Relaxed structures from a DFT study of the aqueous cleavage of the Si-N bond of Si(NH2)2F-NHSiH3 (a cluster model of silicon nitride) by H3PO4; 2 further explicit waters

They can include metastable forms and fragments. Learned potentials proposed many of the starting structures.

The reactants' complex (1 F, 15 H, 3 N, 6 O, 1 P and 2 Si atoms, singlet), relaxed in B3LYP-D4 in a continuum of water:
28
pbc="F F F"
N 0.708 0.277 2.86
Si 0.386 -1.297 2.017
N 1.727 -1.473 0.996
F 0.29 -2.33 3.241
N -1.079 -1.257 1.205
Si -2.651 -1.929 1.549
O 0.783 2.856 -1.555
P 0.634 1.734 -0.572
O -0.647 0.828 -0.9
O 1.887 0.754 -0.81
O 0.523 2.086 0.888
O 0.61 2.279 -4.183
O -0.82 0.097 -3.424
H 1.636 0.333 3.303
H 0.655 1.063 2.131
H 2.664 -1.407 1.401
H 1.701 -2.236 0.317
H -1.051 -0.646 0.372
H -2.544 -2.735 2.785
H -3.648 -0.846 1.737
H -3.1 -2.785 0.424
H 0.018 0.489 3.592
H -0.707 0.512 -1.856
H 1.876 -0.035 -0.208
H 0.08 2.968 -4.612
H 0.689 2.562 -3.233
H -0.308 0.843 -3.834
H -0.313 -0.705 -3.628

The products' complex (1 F, 15 H, 3 N, 6 O, 1 P and 2 Si atoms, singlet), relaxed in B3LYP-D4 in a continuum of water:
28
pbc="F F F"
N -1.948 1.36 -2.743
Si -0.37 1.516 -1.636
N 1.137 1.762 -0.486
F -1.088 2.787 -0.904
N 1.407 -1.855 1.307
Si 1.805 -3.007 2.548
O -1.92 0.193 1.166
P -1.83 -0.694 -0.163
O -1.365 -2.086 0.131
O -3.12 -0.492 -0.901
O -0.634 0.019 -0.987
O 0.507 0.602 2.143
O 0.636 1.73 -2.919
H -1.807 0.756 -3.561
H -2.699 0.906 -2.191
H 1.522 2.711 -0.532
H 1.903 1.128 -0.739
H 2.138 -1.672 0.617
H 2.057 -4.389 2.056
H 3.027 -2.537 3.245
H 0.666 -3.053 3.497
H -1.042 0.334 1.629
H 0.915 1.561 0.504
H 0.521 -2.029 0.811
H 0.93 -0.288 1.938
H -2.299 2.257 -3.094
H 0.286 1.706 -3.822
H 0.664 0.773 3.084

An intermediate (1 F, 15 H, 3 N, 6 O, 1 P and 2 Si atoms, singlet), relaxed in B3LYP-D4 in a continuum of water:
28
pbc="F F F"
N 0.477 -0.874 1.624
Si -0.776 -0.412 0.504
N -0.753 1.407 1.303
F -0.737 -1.934 -0.261
N -2.48 -0.509 0.729
Si -3.504 -1.816 0.235
O 1.678 -0.898 -1.979
P 0.474 0.083 -2.265
O -0.408 -0.456 -3.32
O 1.08 1.477 -2.687
O -0.207 0.383 -0.892
O 2.47 2.409 -0.667
O 2.798 -0.16 0.287
H 2.029 -0.43 0.877
H 0.592 -1.878 1.763
H -1.077 1.438 2.275
H 0.19 1.808 1.292
H 3.313 2.83 -0.895
H -3.501 -2.036 -1.234
H -4.886 -1.452 0.644
H -3.157 -3.106 0.885
H 3.593 -0.579 0.648
H -1.344 2.056 0.775
H 2.709 1.555 -0.233
H -2.964 0.262 1.185
H 0.528 -0.408 2.529
H 2.221 -0.668 -1.161
H 1.64 1.909 -1.961

An intermediate (1 F, 15 H, 3 N, 6 O, 1 P and 2 Si atoms, singlet), relaxed in B3LYP-D4 in a continuum of water:
28
pbc="F F F"
N -1.475 0.128 -1.088
Si -0.603 1.343 0.126
N 0.029 2.585 1.492
F -2.024 2.156 0.19
N 0.642 1.781 -0.961
Si 1.254 1.168 -2.472
O 1.488 0.333 2.833
P 0.828 -0.625 1.893
O 1.669 -1.221 0.793
O 0.122 -1.772 2.745
O -0.445 0.089 1.207
O -1.019 -3.526 1.089
O 0.129 -2.282 -1.096
H -1.754 0.542 -1.984
H -0.919 -0.727 -1.283
H -0.673 2.684 2.233
H 0.226 3.532 1.152
H -0.328 -2.463 2.171
H 0.135 0.708 -3.326
H 1.977 2.275 -3.141
H 2.193 0.032 -2.291
H 0.813 -1.914 -0.468
H 0.875 2.225 1.957
H -1.983 -3.427 1.062
H 1.267 2.504 -0.602
H -2.341 -0.206 -0.652
H 0.616 -2.738 -1.798
H -0.698 -3.184 0.219

An intermediate (1 F, 15 H, 3 N, 6 O, 1 P and 2 Si atoms, singlet), relaxed in B3LYP-D4 in a continuum of water:
28
pbc="F F F"
N 0.545 -0.1 -2.3
Si 0.627 -0.663 -0.467
N 2.388 0.215 -0.347
F 1.453 -2.059 -0.965
N 0.856 -1.279 1.378
Si 0.036 -0.311 2.676
O -2.152 2.126 0.352
P -0.659 2.201 -0.236
O -0.704 2.303 -1.744
O 0.043 3.295 0.509
O -0.041 0.796 0.159
O -3.273 -0.146 -0.473
O -0.919 -1.417 -0.556
H 1.446 -0.027 -2.78
H 0.075 0.831 -2.352
H 3.156 -0.39 -0.657
H 2.622 0.526 0.601
H 1.848 -1.405 1.618
H 0.73 0.981 2.811
H 0.222 -1.101 3.917
H -1.398 -0.207 2.369
H -2.647 1.31 0.046
H 2.433 1.066 -0.919
H 0.483 -2.237 1.394
H -3.808 -0.557 0.222
H -0.019 -0.758 -2.845
H -0.913 -2.317 -0.91
H -2.429 -0.674 -0.501

An intermediate (1 F, 15 H, 3 N, 6 O, 1 P and 2 Si atoms, singlet), relaxed in B3LYP-D4 in a continuum of water:
28
pbc="F F F"
N -1.039 0.969 0.859
Si 0.632 0.385 0.026
N 2.195 -0.047 -1.038
F 1.151 1.99 0.083
N 1.383 -0.081 1.552
Si 1.288 -1.614 2.312
O -2.374 -1.737 0.286
P -1.213 -1.968 -0.831
O -0.935 -3.426 -0.986
O -1.685 -1.176 -2.03
O 0.047 -1.242 -0.224
O -1.514 3.129 -1.453
O -0.176 0.853 -1.635
H -1.505 1.739 0.367
H -0.845 1.295 1.809
H 3.003 0.512 -0.747
H 2.067 0.111 -2.041
H 1.887 0.645 2.056
H -0.103 -2.059 2.61
H 2.005 -1.516 3.615
H 1.927 -2.717 1.543
H -2.239 -2.267 1.09
H 2.456 -1.03 -0.919
H -2.232 3.229 -2.098
H -0.982 3.937 -1.541
H -1.723 0.206 0.941
H -0.836 0.142 -1.949
H -0.64 1.739 -1.658

An intermediate (1 F, 15 H, 3 N, 6 O, 1 P and 2 Si atoms, singlet), relaxed in B3LYP-D4 in a continuum of water:
28
pbc="F F F"
N 0.047 -0.275 2.599
Si 0.259 0.286 0.706
N 0.509 2.115 1.408
F 1.941 0.132 0.927
N 0.07 -1.424 0.146
Si 1.424 -2.436 -0.238
O -1.489 2.259 -1.386
P -0.13 1.748 -2.036
O -0.516 0.734 -3.185
O 0.645 2.871 -2.615
O 0.589 0.945 -0.929
O -1.517 -1.421 -2.146
O -1.45 0.677 0.658
H -0.735 -0.928 2.704
H -0.133 0.48 3.268
H -0.374 2.577 1.644
H 1.096 2.146 2.247
H -0.651 -1.942 0.655
H 0.9 -3.729 -0.758
H 2.315 -2.763 0.909
H 2.246 -1.806 -1.298
H -1.69 1.711 -0.56
H 0.979 2.707 0.718
H -0.932 -0.131 -2.848
H -0.928 -1.465 -1.334
H 0.884 -0.765 2.932
H -2.024 -0.075 0.458
H -1.336 -2.232 -2.646
